Relaxed surfaces of Ba2CuMn2F14 (C2/c)

Miller indices refer to the conventional cell with roughly a = 14.2 Å, b = 5.4 Å, c = 15.1 Å, beta = 90.7°. A slab's termination, or an adsorbate's site, needn't be the most stable one. Unless it was free, the lattice is the bulk crystal's, which may come from another functional.

A (001) slab (4 Ba, 2 Cu, 28 F and 4 Mn atoms, net moment 10 μB), relaxed in r2SCAN+U:
38
Lattice="5.1792 0 0 -2.5896 6.9947 0 0 0 29.6219" pbc="T T F"
F 1.691 3.018 8.033
F 2.447 0.467 8.359
F 4.137 2.486 8.454
Mn 2.595 2.03 9.221
Ba 0.122 4.835 9.308
F 2.477 6.121 9.449
F 1.036 1.744 10.149
F 2.755 3.53 10.276
F 3.417 1.118 10.623
Cu -0.003 0.128 11.005
F -0.962 5.961 11.493
F 1.477 5.459 11.849
F -0.192 3.659 12.143
F 0.163 1.066 12.568
Ba 2.402 2.477 12.906
Mn -0.003 5.302 12.922
F 0.213 6.953 13.522
F -1.448 4.984 13.919
F 1.003 4.55 14.227
F 3.593 2.537 15.394
F 1.142 2.103 15.703
F 2.803 0.134 16.1
Mn 2.587 1.785 16.7
Ba -0.188 4.61 16.716
F 2.752 6.021 17.054
F 2.397 3.428 17.479
F 4.067 1.628 17.773
F 1.628 1.126 18.129
Cu 2.586 6.959 18.616
F 0.828 5.969 18.999
F 0.165 3.557 19.346
F -1.554 5.343 19.473
F -0.112 0.966 20.172
Ba 2.712 2.252 20.314
Mn 0.005 5.057 20.401
F 1.548 4.601 21.168
F -0.142 6.62 21.262
F -0.899 4.069 21.588

A (310) slab (12 Ba, 6 Cu, 84 F and 12 Mn atoms, net moment 30 μB), relaxed in r2SCAN+U with the first 42 atoms held:
114
Lattice="10.4537 0 0 0.1232 14.9557 0 0 0 26.3327" pbc="T T F"
F 8.204 7.734 11.194
F 10.063 12.525 11.365
F 9.305 2.272 11.502
F 0.71 7.063 11.673
F 9.561 5.05 11.761
F 1.61 14.112 11.837
F 1.641 4.561 11.895
F 3.71 1.115 12.055
F 5.593 2.772 12.43
F 4.828 10.58 12.376
F 7.423 13.308 12.366
F 5.683 8.177 12.545
F 3.233 8.597 12.54
F 6.991 5.833 12.7
F 1.667 11.716 12.725
Mn 0.473 5.591 12.757
Mn 0.462 13.069 12.823
Ba 4.442 5.518 12.937
F 9.826 14.552 12.933
Ba 0.992 1.83 13.009
Cu 7.76 7.414 13.166
Cu 7.821 14.892 13.166
Ba 4.074 12.999 13.324
F 5.693 0.276 13.4
Ba 0.623 9.311 13.396
Mn 4.604 1.759 13.51
F 3.398 3.113 13.608
F 8.528 8.996 13.633
Mn 4.593 9.238 13.576
F 1.832 6.231 13.793
F 9.836 6.652 13.787
F 9.926 12.057 13.903
F 8.096 1.521 13.967
F 0.237 4.249 13.957
F 1.355 13.714 14.278
F 3.424 10.268 14.438
F 3.456 0.717 14.495
F 5.958 9.778 14.572
F 4.355 7.766 14.66
F 6.214 12.556 14.831
F 5.456 2.304 14.967
F 7.315 7.095 15.138
F 3.889 12.244 7.693
F 4.853 4.293 8.215
F 2.623 5.779 8.515
F 4.92 6.901 8.519
F 5.461 14.168 8.525
F 7.316 1.225 8.684
F 8.822 10.494 8.874
F 0.214 13.351 8.856
F 9.214 2.973 9.031
F 0.123 5.6 9.011
F 7.209 8.441 9.038
F 2.977 14.234 9.092
Cu 1.17 7.049 9.239
F 9.752 8.026 9.172
Mn 4.3 12.94 9.234
F 2.209 8.528 9.323
Mn 4.19 5.496 9.369
F 5.69 11.764 9.389
Ba 8.185 5.512 9.648
Cu 1.094 14.75 9.575
Ba 4.687 1.654 9.696
F 9.513 0.435 9.784
Ba 8.091 12.966 9.821
Ba 4.593 9.232 9.96
Mn 8.561 9.163 10.027
Mn 8.334 1.825 10.057
F 3.294 11.751 10.128
F 1.73 1.332 10.236
F 7.08 3.102 10.302
F 3.608 4.062 10.339
F 5.691 5.4 10.394
F 3.586 6.644 10.666
F 7.35 10.188 10.855
F 4.772 13.718 10.859
F 7.32 0.66 11.078
F 9.886 9.736 11.081
F 5.633 5.093 15.252
F 8.199 14.169 15.255
F 0.293 1.111 15.474
F 8.169 4.641 15.477
F 1.479 8.185 15.667
F 9.828 9.429 15.939
F 1.457 10.767 15.994
F 8.439 11.727 16.031
F 3.335 13.497 16.097
F 1.772 3.078 16.204
Mn 6.958 5.665 16.306
Mn 7.185 13.004 16.276
Ba 0.472 5.597 16.373
Ba 7.428 1.862 16.512
F 6.006 14.394 16.549
Ba 0.378 13.175 16.636
Ba 7.334 9.317 16.685
Cu 3.971 0.079 16.758
F 9.829 3.064 16.944
F 2.857 6.301 17.01
Mn 0.876 9.333 16.964
Mn 0.765 1.889 17.098
Cu 3.896 7.78 17.094
F 2.089 0.595 17.241
F 5.767 6.803 17.161
F 8.31 6.388 17.295
F 4.943 9.229 17.321
F 6.305 11.855 17.302
F 4.851 1.478 17.477
F 6.697 4.335 17.459
F 8.203 13.604 17.649
F 10.058 0.661 17.807
F 0.145 7.927 17.814
F 2.442 9.05 17.818
F 0.212 10.536 18.117
F 1.177 2.585 18.639

A (11-1) slab (12 Ba, 6 Cu, 84 F and 12 Mn atoms, net moment 30 μB), relaxed in r2SCAN+U with the first 51 atoms held:
114
Lattice="7.4587 0 0 -1.6254 15.7439 0 0 0 30.5393" pbc="T T F"
F 6.321 3.063 12.444
F -0.807 10.151 12.535
F -0.288 15.546 12.514
F 2.797 11.859 12.624
F 0.412 7.769 12.803
Ba 1.455 2.735 12.906
Cu 5.747 8.631 12.963
Ba 2.58 14.527 13.02
F 3.623 9.493 13.123
F 1.238 5.403 13.301
F 4.323 1.716 13.412
F 4.843 7.111 13.39
F 5.173 14.199 13.482
F 0.166 13.494 13.968
F 1.453 10.247 14.071
Mn 3.14 10.937 14.15
F 4.814 11.521 14.223
Mn -0.851 14.984 14.17
F 7.326 0.841 14.292
F 3.467 4.326 14.713
F 2.244 0.115 14.807
Ba 2.695 7.245 14.812
F 6.268 8.92 14.921
F 2.511 12.319 15.08
Cu 5.661 1.518 15.27
F 6.392 3.184 15.286
F 3.304 15.596 15.253
F -0.274 6.461 15.46
F 3.428 9.86 15.619
F 1.618 2.922 15.732
Ba -0.458 11.535 15.728
F -1.23 14.454 15.826
F 3.995 2.195 16.248
F 4.881 7.259 16.316
Mn 3.088 3.796 16.37
Mn 6.555 7.843 16.389
F 0.784 8.533 16.468
F 2.071 5.286 16.572
F 6.998 1.32 17.127
F 4.522 4.581 17.057
F 4.853 11.669 17.149
F 0.999 13.377 17.238
F 6.073 9.288 17.417
Ba -0.343 4.253 17.519
Ba 2.407 0.301 17.634
Cu 3.949 10.149 17.576
F 1.825 11.011 17.736
F -0.56 6.921 17.915
F 2.525 3.234 18.026
F 3.044 8.63 18.004
F 3.375 15.717 18.096
F 4.407 10.061 7.957
F 1.831 13.989 8.026
F -0.594 12.968 8.287
F 5.374 7.68 8.63
Ba 4.23 12.653 8.775
F 1.636 11.725 9.023
F -0.992 9.932 9.446
Mn 0.804 13.341 9.363
Mn 4.836 9.178 9.453
F 3.196 8.414 9.596
F 0.066 14.971 9.74
F 5.202 3.062 10.153
F 0.707 7.388 10.324
F 4.141 10.602 10.389
Ba 4.433 5.82 10.5
F 2.233 13.697 10.467
F 4.997 14.226 10.513
Cu 0.076 0.049 10.659
F 0.709 1.727 10.661
F 1.697 5.025 10.811
F 0.002 12.539 10.751
F 5.282 8.295 11.038
Ba 1.248 9.986 11.056
F 3.372 1.51 11.171
F 5.772 0.741 11.487
F 6.763 5.687 11.583
Mn 4.851 2.332 11.748
Mn 0.946 6.361 11.762
F 2.616 7.066 11.984
F 3.86 3.822 12.101
F 5.841 14.973 18.446
F -0.412 11.766 18.546
Mn 1.263 12.435 18.744
Mn 6.47 0.717 18.788
F 2.929 13.024 18.912
F 5.542 2.302 19.029
F 0.49 1.549 19.357
Ba 1.223 8.572 19.711
F 0.575 13.791 19.699
F 3.183 1.225 19.866
Cu 3.792 2.914 19.878
F 2.245 6.04 19.865
F 4.187 10.372 19.888
F 4.663 4.509 19.998
F -0.003 4.925 20.113
F 6.021 8.421 20.113
Ba 5.215 13.054 20.105
F 1.4 11.403 20.241
F 6.119 0.022 20.391
F 2.158 3.587 20.808
Mn 1.432 5.202 21.244
F 3.788 8.154 21.17
F 6.284 10.75 21.232
Mn 5.064 9.435 21.262
F 0.633 6.806 21.638
Ba 5.462 6.013 21.755
F 3.323 12.77 21.802
Cu 2.488 11.173 21.893
F 1.54 9.661 22.057
F 2.842 5.521 22.317
F 0.399 4.515 22.54
F 4.125 10.357 22.531
F 5.849 8.534 22.585

A (110) slab (12 Ba, 6 Cu, 84 F and 12 Mn atoms, net moment 32 μB), relaxed in r2SCAN+U with the first 48 atoms held:
114
Lattice="7.4587 0 0 0.1727 14.9552 0 0 0 30.4828" pbc="T T F"
F 7.498 14.633 12.147
F 2.417 13.784 12.414
F 1.238 4.323 12.613
F 5.102 13.397 12.757
F 0.412 6.728 12.869
F 0.569 12.133 12.95
F 4.843 5.921 13.225
Cu 5.661 0.021 13.287
Cu 5.747 7.498 13.287
F 6.651 9.076 13.349
F 3.467 2.864 13.624
F 3.623 8.269 13.705
F 6.392 1.6 13.817
F 2.797 10.673 13.961
F 1.618 1.213 14.16
F 3.995 0.363 14.426
Ba 2.695 5.609 14.618
F 1.453 8.694 14.84
Mn 3.088 1.848 15.036
F 7.185 4.664 14.993
F 7.171 14.215 14.993
Mn 3.14 9.326 15.128
F 6.268 7.169 15.238
Ba 2.58 13.089 15.16
F 4.814 9.858 15.377
F 5.173 12.634 15.498
F 2.071 3.203 15.688
F 0.166 11.814 15.743
F 4.522 2.383 15.932
F 4.881 5.159 16.053
F 3.428 7.849 16.192
Ba 7.116 1.928 16.27
Mn 6.555 5.692 16.303
F 2.525 0.803 16.438
F 2.511 10.353 16.438
Mn 6.608 13.17 16.395
F 0.784 6.324 16.591
Ba 7.001 9.408 16.813
F 5.7 14.654 17.004
F 0.619 13.804 17.271
F 6.899 4.344 17.47
F 3.304 13.417 17.614
F 6.073 6.749 17.726
F 6.229 12.154 17.807
Cu 3.862 0.042 18.144
F 3.044 5.942 18.082
Cu 3.949 7.519 18.144
F 4.853 9.097 18.206
F 0.88 14.519 7.244
F 6.155 13.583 8.029
Cu 6.996 0.003 8.398
F 6.387 6.377 8.445
F 5.614 8.921 8.546
F 0.415 1.444 8.868
Cu 7.224 7.921 8.879
F 5.184 3.04 8.959
F 3.84 10.599 9.168
F 0.729 9.385 9.266
F 3.308 1.371 9.497
F 5.684 0.418 9.619
F 3.458 8.019 9.564
Ba 4.485 5.578 9.94
F 1.647 4.649 10.149
Mn 4.644 9.287 10.062
F 1.556 14.251 10.176
Mn 4.801 1.945 10.305
F 0.856 7.104 10.345
Ba 4.464 12.938 10.302
F 5.883 10.449 10.635
F 7.037 12.692 10.561
F 1.997 11.858 10.848
F 5.544 7.92 11.015
F 6.307 2.403 11.147
F 3.851 3.251 11.075
F 6.763 5.168 11.121
Ba 1.403 1.87 11.41
Mn 0.971 5.674 11.463
F 3.681 9.686 11.502
Mn 0.979 13.183 11.528
F 4.333 0.812 11.666
Ba 1.085 9.551 11.823
F 2.647 6.249 11.856
F 4.488 1.704 18.548
F 1.75 3.022 18.7
F 2.032 8.436 18.664
F 7.232 1.449 18.937
F 0.957 10.75 18.954
F 2.093 0.447 19.289
Ba 0.952 5.621 19.515
F 7.173 8.602 19.48
F 5.248 14.352 19.754
F 5.24 4.635 19.939
Mn 1.213 1.9 19.987
Ba 0.584 13.258 19.969
F 4.343 7.118 20.05
Mn 1.297 9.334 20.069
F 2.851 10.018 20.607
F 0.238 3.271 20.696
Ba 5.224 2.072 20.921
F 5.147 11.712 20.946
F 2.595 2.293 21.029
F 1.527 7.889 21.084
F 0.453 0.787 21.21
F 3.039 5.202 21.159
Ba 5.276 9.203 21.218
F 2.902 13.099 21.158
Mn 4.748 5.739 21.279
F 6.449 6.421 21.269
F 0.36 10.209 21.355
Mn 4.681 13.421 21.486
F 6.434 13.566 22.029
F 4.143 0.069 22.261
F 5.137 4.444 22.428
F 4.375 6.988 22.535
